Relaxed crystal structures

Li2BeSiS4 (I-4), relaxed in r2SCAN:
{"group": "I-4", "cell": {"a": 5.488, "c": 9.454}, "sites": [["Li", "2a", 0, 0, 0], ["Li", "2c", 0, 0.5, 0.25], ["Be", "2b", 0, 0, 0.5], ["Si", "2d", 0, 0.5, 0.75], ["S", "8g", 0.2033, 0.2516, 0.6226]]}

Li2BeSiS4 (Pc), relaxed in r2SCAN:
{"group": "Pn", "cell": {"a": 5.991, "b": 6.194, "c": 7.719, "beta": 89.92}, "sites": [["Li", "2a", 0.99, 0.8364, 0.623], ["Li", "2a", 0.9901, 0.3285, 0.8807], ["Be", "2a", -0.0037, 0.3167, 0.3756], ["Si", "2a", -0.0034, 0.8184, 0.1272], ["S", "2a", 0.3522, 0.798, 0.1069], ["S", "2a", 0.3511, 0.3076, 0.3976], ["S", "2a", 0.3947, 0.8522, 0.6505], ["S", "2a", 0.3925, 0.3545, 0.8526]]}
